Relaxed structures: amorphous Hf72Mg23Al5 oxynitride with 27% N

A learned potential made each cell by melting and quenching, and DFT then relaxed it at 0 K.

A cell of the glass, with its volume free (Al2Hf28Mg9N16O44), relaxed in r2SCAN+rVV10:
99
Lattice="10.7565 0 0 0 10.7565 0 0 0 10.7565" pbc="T T T"
Hf 9.644 3.032 0.196
O 3.216 3.77 0.326
O 6.207 6.569 0.271
N 0.73 7.182 0.418
O 5.07 8.893 0.415
O 3.551 6.507 0.586
O 8.781 6.833 0.641
Hf 7.212 8.295 0.766
Hf 1.542 0.496 0.903
O 3.605 1.027 0.941
Hf 1.976 5.397 1.102
O 2.38 9.253 1.061
O 8.006 4.343 1.245
N 8.646 1.709 1.402
O 5.513 3.057 1.616
O 10.728 4.462 1.58
N 10.495 10.185 1.555
Hf 4 7.915 1.989
Hf 0.674 8.419 2.097
Hf 3.584 2.592 2.341
O 1.583 1.839 2.417
Hf 9.096 5.669 2.368
Hf 7.349 2.941 2.558
N 7.325 9.17 2.599
Hf 8.685 10.733 2.625
O 2.258 7.107 2.739
N 2.483 4.285 2.922
Hf 0.61 3.445 3.321
O 4.793 6.613 3.318
O 10.289 7.159 3.308
O 4.16 9.373 3.407
Mg 5.779 10.451 3.501
O 9.103 3.884 3.571
O 7.747 6.334 3.648
O 7.196 1.198 3.677
O 4.465 1.45 3.728
O 1.235 9.481 3.9
Mg 3.012 5.818 4.165
N 6.329 3.865 4.313
Mg 8.398 8.15 4.365
N 9.346 10.357 4.462
Hf 6.025 5.884 4.699
O 0.565 5.068 4.807
Al 0.27 6.832 4.945
Hf 2.914 9.14 4.924
N 0.509 2.263 4.962
Hf 0.465 0.259 5.119
Hf 5.72 2.103 5.21
Mg 8.181 3.891 5.369
O 1.929 7.29 5.436
O 6.134 10.524 5.534
O 4.248 5.632 5.838
O 6.958 7.636 5.818
O 9.836 7.715 5.859
Hf 8.212 0.331 6.005
O 2.432 10.712 6.023
O 4.151 8.246 6.221
Hf 0.581 3.684 6.399
N 7.492 2.165 6.479
O 4.413 2.639 6.542
O 6.998 5.138 6.712
O 9.501 4.026 6.827
N 10.247 0.035 6.893
Hf 5.766 9.088 6.984
Mg 5.156 4.359 7.243
Hf 2.958 6.67 7.237
O 1.785 4.992 7.333
Al 7.417 6.731 7.329
Mg 3.316 1.2 7.425
O 7.807 9.729 7.505
Hf 9.783 8.784 7.683
O 1.451 2.405 7.805
Hf 8.217 3.224 8.217
O 0.63 7.399 8.296
O 6.107 7.472 8.275
O 5.099 10.486 8.258
O 8.752 7.096 8.412
N 4.011 5.281 8.646
Hf 0.324 0.798 8.667
N 3.287 8.052 8.803
Hf 2.512 3.875 9.013
Mg 7.146 0.265 9.054
O 3.773 2.23 9.075
N 9.01 1.637 9.227
O 6.47 3.813 9.239
N 10.51 9.685 9.353
N 2.211 10.728 9.541
N 9.153 4.516 9.577
Hf 10.267 6.269 9.721
Hf 4.688 6.881 9.699
Hf 1.568 8.64 9.761
O 1.091 4.873 10.004
Hf 4.215 10.536 10.132
O 5.871 1.052 10.318
Hf 5.127 2.855 10.378
Mg 7.47 5.284 10.418
O 7.766 9.707 10.357
O 0.533 1.872 10.567
Mg 9.331 0.013 10.681

A cell of the glass, with its volume free (Al2Hf28Mg9N16O44), relaxed in r2SCAN+rVV10:
99
Lattice="10.6518 0 0 0 10.6518 0 0 0 10.6518" pbc="T T T"
O 9.743 2.225 0.028
O 7.087 1.992 0.414
O 8.391 10.38 0.495
O 3.283 9.222 0.591
O 5.902 9.667 0.647
O 0.367 9.935 0.786
N 6.307 6.928 0.914
Hf 3.549 4.704 0.96
N 8.83 7.808 0.953
Mg 3.587 0.535 1.247
Hf 0.602 1.277 1.207
Hf 8.606 3.327 1.416
Hf 4.812 8.193 1.725
Hf 6.798 0.553 1.847
O 3.673 6.517 1.883
N 9.34 5.26 1.961
Hf 9.571 9.269 2.149
O 1.885 4.377 2.2
O 4.428 3.53 2.343
O 2.254 1.144 2.538
N 10.213 2.724 2.6
Hf 7.768 6.646 2.57
O 5.024 0.285 2.728
O 10.636 0.242 2.938
O 7.467 2.457 2.939
Mg 2.302 7.306 2.943
O 0.774 8.523 3.135
N 8.097 10.441 3.166
O 3.385 8.915 3.328
Mg 2.713 2.864 3.381
Hf 0.267 4.558 3.389
N 5.935 8.221 3.576
N 8.96 7.9 3.677
Hf 9.299 1.375 3.962
Hf 5.568 3.667 4.033
N 6.855 5.374 4.009
Hf 1.75 10.219 3.964
Al 4.813 9.816 4.16
O 1.558 6.187 4.291
O 3.989 2.52 4.751
Hf 10.63 7.469 4.839
O 1.379 3.545 4.894
Hf 7.835 9.168 4.887
O 9.822 5.594 5.032
Hf 5.607 6.794 5.034
O 3.443 10.622 5.14
O 0.533 0.833 5.195
Mg 8.268 4.398 5.215
O 4.462 5.093 5.205
O 9.361 2.802 5.453
Mg 2.524 5.037 5.634
N 6.055 10.339 5.554
O 8.795 0.117 5.714
N 6.435 2.723 5.698
O 1.297 9.091 5.721
Hf 4.752 1.344 6.156
N 6.988 7.633 6.287
O 4.356 8.004 6.413
N 9.554 8.299 6.39
Hf 0.562 2.372 6.487
Mg 8.027 1.714 6.624
Mg 2.895 9.669 6.854
Hf 10.47 10.104 6.917
O 8.005 4.764 7.14
Hf 8.53 6.745 7.256
Hf 6.022 9.249 7.306
O 1.88 0.893 7.406
Hf 6.034 3.799 7.376
O 2.354 6.01 7.36
N 9.751 1.495 7.847
O 1.611 3.471 7.821
O 4.51 10.535 7.779
N 4.471 2.639 7.868
O 5.491 5.689 8.069
Hf 3.917 7.032 8.198
N 7.194 2.47 8.569
O 2.809 8.723 8.631
O 7.492 9.998 8.612
Mg 8.92 3.755 8.656
O 0.111 9.458 8.756
Hf 2.77 2.032 8.896
O 10.258 5.158 8.866
Hf 1.613 5.146 9.017
O 5.469 8.197 9.104
N 8.068 6.98 9.195
Hf 8.493 1.034 9.439
Mg 4.405 9.876 9.689
Al 5.763 2.434 9.87
Hf 6.43 5.747 9.942
O 3.352 6.029 9.879
Hf 1.42 8.867 10.113
O 2.36 3.659 10.242
O 4.495 1.253 10.256
O 0.845 6.914 10.338
Hf 7.423 8.661 10.318
O 1.975 0.92 10.426
O 8.08 4.596 10.381
O 5.298 4.087 10.453
Hf 9.558 6.21 10.617

A cell of the glass, with its volume free (Al2Hf28Mg9N16O44), relaxed in r2SCAN+rVV10:
99
Lattice="10.69 0 0 0 10.69 0 0 0 10.69" pbc="T T T"
Hf 0.508 3.255 0.018
O 9.797 4.787 0.083
O 5.037 7.742 0.202
O 7.551 2.697 0.469
O 6.639 5.405 0.713
N 0.901 7.093 0.716
Al 8.711 1.343 0.797
O 8.73 8.726 0.807
Hf 3.608 3.418 0.91
Hf 1.5 0.392 0.991
O 3.821 5.489 0.984
Hf 4.236 9.309 1.24
N 10.443 1.808 1.285
O 1.685 4.256 1.301
Hf 8.325 4.555 1.446
O 2.706 1.867 1.823
Hf 5.393 6.603 2.012
Hf 2.13 6.169 2.139
Hf 9.93 7.913 2.05
O 5.004 2.876 2.234
O 8.373 0.557 2.329
O 0.373 9.834 2.314
N 5.493 10.454 2.345
O 8.927 6.195 2.436
N 3.634 7.686 2.649
O 2.855 10.325 2.565
Hf 4.254 1.181 3.049
O 8.199 3.554 3.131
O 6.501 7.916 3.066
Hf 10.129 1.005 3.419
O 5.42 5.204 3.445
O 0.913 7.253 3.431
Hf 7.077 10.308 3.573
Mg 6.344 3.39 3.689
Hf 1.793 9.124 3.811
O 9.031 8.723 3.875
O 0.202 2.774 3.991
O 2.624 4.982 3.952
O 5.997 1.356 4.36
Mg 9.452 4.099 4.56
Hf 7.611 7.394 4.737
Mg 4.745 8.328 4.727
N 0.77 0.016 4.754
O 3.347 1.912 4.798
O 8.764 0.453 4.895
Hf 1.833 3.408 4.993
O 8.356 5.631 5.235
Mg 1.31 6.446 5.178
O 6.401 9.337 5.246
O 3.271 9.607 5.23
Hf 4.461 5.337 5.258
O 5.845 6.762 5.628
O 0.46 4.803 5.665
O 3.205 6.951 5.688
O 0.853 8.257 5.847
Hf 9.892 9.573 5.758
N 5.876 3.836 5.859
Hf 2.332 0.584 6.122
Hf 5.394 1.899 6.241
N 8.896 3.22 6.397
O 8.494 8.234 6.385
O 3.197 4.182 6.488
Hf 7.489 4.692 6.802
N 1.275 2.298 6.898
Hf 2.686 8.25 7.159
Mg 6.536 9.584 7.224
O 9.699 0.044 7.457
N 3.833 1.42 7.488
Hf 10.624 3.939 7.455
N 6.601 0.956 7.613
Hf 8.503 1.68 7.576
N 1.869 10.118 7.797
N 4.484 8.927 7.923
O 9.612 5.614 8.008
Mg 8.545 7.315 8.079
Hf 2.929 3.174 8.299
O 7.016 6.058 8.305
O 7.151 3.381 8.546
Hf 0.602 0.832 8.633
O 1.907 7.286 8.769
O 7.413 8.781 8.846
O 9.953 2.464 8.907
O 4.545 5.876 8.873
Hf 3.738 10.532 8.931
N 1.327 4.491 8.99
Mg 5.76 7.662 8.993
O 9.963 8.044 9.196
Hf 5.979 4.773 9.576
Hf 0.194 6.184 9.586
Hf 6.348 1.657 9.721
N 4.659 3.143 9.821
N 1.947 1.878 9.887
Mg 1.066 8.75 9.886
Al 8.78 9.393 9.879
O 8.164 0.494 9.996
Mg 3.331 6.715 10.065
O 0 10.37 10.165
O 5.188 0.182 10.307
N 2.697 9.743 10.619

A cell of the glass, with its volume free (Al2Hf27Mg9N16O42), relaxed in r2SCAN+rVV10:
96
Lattice="10.5694 0 0 0 10.5694 0 0 0 10.5694" pbc="T T T"
Mg 1.787 2.717 0.125
Hf 2.905 5.956 0.153
N 3.803 7.931 0.19
Hf 4.157 0.801 0.282
Mg 7.131 1.162 0.334
O 8.704 0.035 0.421
O 6.279 5 0.357
Mg 10.479 6.703 0.419
O 6.06 9.982 0.368
Hf 0.143 0.029 0.627
O 7.627 7.313 0.554
Mg 9.249 3.717 0.707
N 2.213 0.658 1.012
O 10.517 2.181 1.043
O 10.154 8.556 1.035
O 2.11 4.382 1.058
N 5.508 2.298 1.213
Mg 6.06 6.482 1.518
Hf 7.93 9.054 1.499
O 1.697 7.039 1.77
O 9.98 5.33 1.895
O 4.171 6.047 2.121
Hf 3.689 8.103 2.311
O 4.193 10.221 2.48
O 8.442 3.215 2.573
Mg 1.279 5.248 2.552
O 5.941 8.234 2.587
Hf 6.332 3.267 2.829
N 0.098 10.513 2.838
O 7.473 0.021 2.91
Hf 0.366 8.176 2.935
Hf 2.225 0.279 3.047
O 6.976 5.598 3.009
Hf 10.261 2.081 3.126
N 8.775 8.241 3.333
Hf 8.929 5.148 3.579
O 1.682 2.093 3.722
N 2.211 8.835 3.705
Al 4.003 5.53 3.844
O 4.799 3.996 4.048
Hf 5.593 10.413 3.98
O 5.886 1.777 4.063
O 2.39 4.918 4.121
O 0.299 6.45 4.144
Hf 6.839 7.363 4.248
O 10.355 3.87 4.423
O 4.336 7.184 4.433
Hf 8.667 9.997 4.447
O 9.402 1.355 4.816
Mg 3 3.086 4.903
O 7.416 3.993 4.982
Al 1.032 5 5.243
O 8.573 6.428 5.168
N 6.905 9.191 5.196
N 4.255 10.254 5.576
Mg 5.739 3.044 5.652
Hf 3.175 8.548 5.734
Mg 10.302 7.417 6.064
O 6.343 6.68 6.174
Hf 10.386 2.343 6.35
O 1.56 3.537 6.257
O 9.268 9.114 6.373
O 4.003 2.306 6.546
O 3.854 4.857 6.535
O 1.223 0.928 6.574
Hf 7.874 5.065 6.587
O 6.604 1.665 6.709
O 0.74 5.927 6.669
N 1.429 8.623 6.88
Hf 7.392 8.302 7.118
Hf 4.97 0.686 7.407
N 9.295 3.843 7.362
Hf 0.148 10.199 7.517
Hf 4.944 6.092 7.631
N 3.933 7.861 7.643
N 9.399 1.158 7.781
O 8.789 6.657 7.802
Hf 2.986 3.517 7.883
O 6.341 9.754 7.919
N 6.562 4.45 8.127
Hf 7.85 2.36 8.183
Hf 0.091 5.172 8.384
N 6.395 7.271 8.723
Hf 2.268 8.361 8.77
O 1.218 3.629 8.935
O 3.897 10.247 9.043
O 6.065 1.54 9.152
O 3.998 4.997 9.228
O 0.844 9.834 9.392
N 1.379 6.618 9.487
Hf 5.291 8.764 9.508
N 3.632 2.391 9.564
Hf 7.543 5.883 9.601
Hf 5.493 3.399 9.944
O 9.452 5.293 10.017
O 7.88 2.889 10.162

A cell of the glass, with its volume free (Al2Hf28Mg9N16O44), relaxed in r2SCAN+rVV10:
99
Lattice="10.73 0 0 0 10.73 0 0 0 10.73" pbc="T T T"
Hf 4.953 0.097 0.265
O 6.109 1.719 0.68
O 8.622 1.874 0.836
N 3.289 3.949 0.778
O 4.669 6.378 1.069
Hf 0.639 8.448 1.121
Hf 8.022 8.899 1.192
O 0.56 6.208 1.328
Hf 9.786 3.29 1.54
O 0.976 2.436 1.634
Hf 6.693 6.004 1.561
Mg 5.105 3.194 1.68
Mg 2.714 5.956 1.705
Hf 4.484 8.332 1.827
Al 7.385 1.346 1.937
N 8.551 4.903 2.135
N 4.516 10.437 2.15
N 6.524 7.901 2.22
N 2.48 7.956 2.241
O 9.594 8.024 2.192
O 0.804 10.032 2.325
O 7.911 10.504 2.466
O 5.901 4.685 2.947
Mg 2.1 3.358 2.982
Hf 9.975 6.235 3.128
Mg 0.195 0.916 3.241
O 3.915 2.53 3.19
O 6.717 2.255 3.258
O 9.522 2.469 3.482
O 3.139 5.094 3.452
N 0.524 4.754 3.788
Hf 7.739 3.988 3.942
Hf 1.816 9.037 3.907
Hf 4.542 0.741 4.003
O 8.442 5.947 4.447
Mg 7.619 10.342 4.442
O 1.332 2.054 4.498
Hf 4.669 3.972 4.541
O 0.518 7.485 4.502
O 5.738 10.061 4.847
Hf 2.057 5.939 4.928
O 0.338 10.267 4.938
O 3.112 7.73 4.954
N 3.079 10.423 4.968
Hf 10.606 3.323 5.172
O 8.275 8.73 5.176
O 5.181 2.112 5.513
O 8.687 3.452 5.715
N 6.359 4.455 5.656
Mg 10.117 8.764 5.778
O 7.885 0.912 5.898
Hf 7.678 7.028 5.928
Hf 4.482 8.926 5.871
N 3.551 4.931 6.007
O 5.626 7.273 5.979
Hf 1.597 0.634 6.18
O 0.841 4.842 6.458
Hf 6.954 2.474 6.624
O 9.577 7.089 6.709
O 0.283 2.179 6.935
O 3.016 1.788 7.094
Hf 5.333 5.496 7.159
Al 0.217 6.25 7.355
Hf 2.712 3.684 7.466
O 1.695 7.195 7.46
Mg 8.073 10.596 7.511
O 9.798 9.409 7.673
O 1.624 10.078 7.748
O 7.318 8.844 7.875
N 4.411 9.361 7.902
Mg 4.405 0.807 8.038
N 7.237 6.204 7.988
O 6.335 1.233 8.184
O 8.095 3.276 8.438
N 4.477 4.047 8.41
O 4.516 6.823 8.714
Hf 10.211 2.616 8.792
Hf 8.928 7.876 8.801
Hf 2.759 8.222 8.804
O 9.122 0.885 8.875
N 10.084 6.167 8.98
Hf 5.857 8.318 9.08
N 1.498 3.706 9.157
Hf 0.087 10.259 9.187
Hf 8.049 5.029 9.469
Mg 7.477 1.664 9.787
O 3.604 1.127 9.946
O 0.612 1.332 9.906
Hf 4.228 5.15 10.128
O 2.471 6.417 10.123
Hf 0.673 5.344 10.198
O 1.585 9.117 10.167
N 9.809 3.984 10.362
N 9.701 8.986 10.423
O 7.62 7.137 10.508
O 6.719 9.851 10.451
Hf 2.21 2.416 10.646
O 6.334 4.706 10.623
O 4.355 8.821 10.572

A cell of the glass, with its volume free (Al2Hf28Mg8N16O43), relaxed in r2SCAN+rVV10:
97
Lattice="10.8331 0 0 0 10.8331 0 0 0 10.8331" pbc="T T T"
O 9.427 4.001 0.051
Hf 10.089 7.938 0.189
Hf 9.997 2.025 0.291
O 3.262 2.602 0.403
O 6.398 10.076 0.384
Al 8.151 5.103 0.533
N 0.466 6.273 0.532
O 3.612 5.193 0.608
Hf 5.249 6.367 0.632
O 1.154 8.834 0.582
O 3.906 7.953 0.776
Hf 5.148 3.449 0.883
O 0.624 0.781 1.152
O 1.006 3.741 1.208
O 3.722 0.064 1.337
Hf 7.192 1.014 1.416
N 9.426 9.131 1.729
Al 2.606 4.31 1.777
O 6.41 7.666 1.767
Hf 5.166 9.398 1.934
Hf 2.348 1.467 2.075
O 8.891 1.983 2.174
O 5.672 5.176 2.19
O 6.068 2.414 2.28
Hf 0.553 9.844 2.334
Hf 0 5.288 2.387
N 8.623 5.058 2.474
N 6.704 10.472 2.936
N 3.296 3.07 3.006
O 2.031 5.435 2.989
Hf 7.11 6.254 3.24
O 1.954 8.685 3.21
Hf 8.453 9.49 3.51
N 1.73 0.468 3.689
Hf 8.884 3.232 3.843
O 0.159 3.681 3.762
O 10.793 6.783 3.805
O 4.798 8.751 3.862
Mg 5.067 2.277 4.006
O 10.237 10.173 4.058
Mg 1.913 6.938 4.183
N 7.996 7.735 4.474
Hf 2.958 9.752 4.65
Hf 2.065 3.575 4.694
O 5.933 5.751 4.788
N 7.111 2.848 4.913
Mg 5.943 10.191 4.914
N 4.339 0.492 5.11
O 9.595 1.825 5.139
Hf 0.373 0.598 5.393
O 9.216 4.963 5.415
Hf 9.753 6.958 5.45
Hf 4.969 7.377 5.52
O 7.761 10.453 5.639
N 3.047 7.764 5.661
O 4.202 3.224 5.763
O 2.083 5.178 5.757
Mg 5.892 4.193 5.909
O 1.506 2.212 6.078
O 1.716 10.007 6.156
Hf 7.87 1.591 6.292
O 9.71 8.826 6.398
N 5.693 8.871 6.672
Hf 4.296 1.534 6.809
O 0.557 7.148 6.76
Hf 7.77 8.747 6.95
Hf 8.738 4.684 7.32
Hf 2.395 6.448 7.267
O 8.01 6.735 7.262
O 10.777 0.266 7.425
O 4.564 6.446 7.438
N 6.214 1.395 7.639
O 6.721 4.396 7.65
Hf 0.51 9.081 7.638
O 8.719 2.744 7.733
Mg 1.086 1.753 8.025
O 3.019 1.424 8.434
Hf 4.525 8.513 8.363
O 10.187 5.189 8.495
Mg 6.26 5.989 8.527
N 2.478 8.248 8.672
O 7.617 9.33 8.837
Mg 6.933 3.061 9.105
O 2.075 5.628 9.177
O 10.31 8.682 9.249
O 4.783 10.281 9.203
Hf 6.791 0.269 9.315
O 0.457 2.598 9.624
O 5.701 7.455 9.686
Hf 0.493 4.618 9.976
Hf 3.887 0.976 10.218
N 8.333 1.172 10.397
N 5.703 1.827 10.481
N 6.459 4.722 10.535
Hf 2.226 7.362 10.596
Mg 7.248 8.398 10.602
O 8.389 6.8 10.827
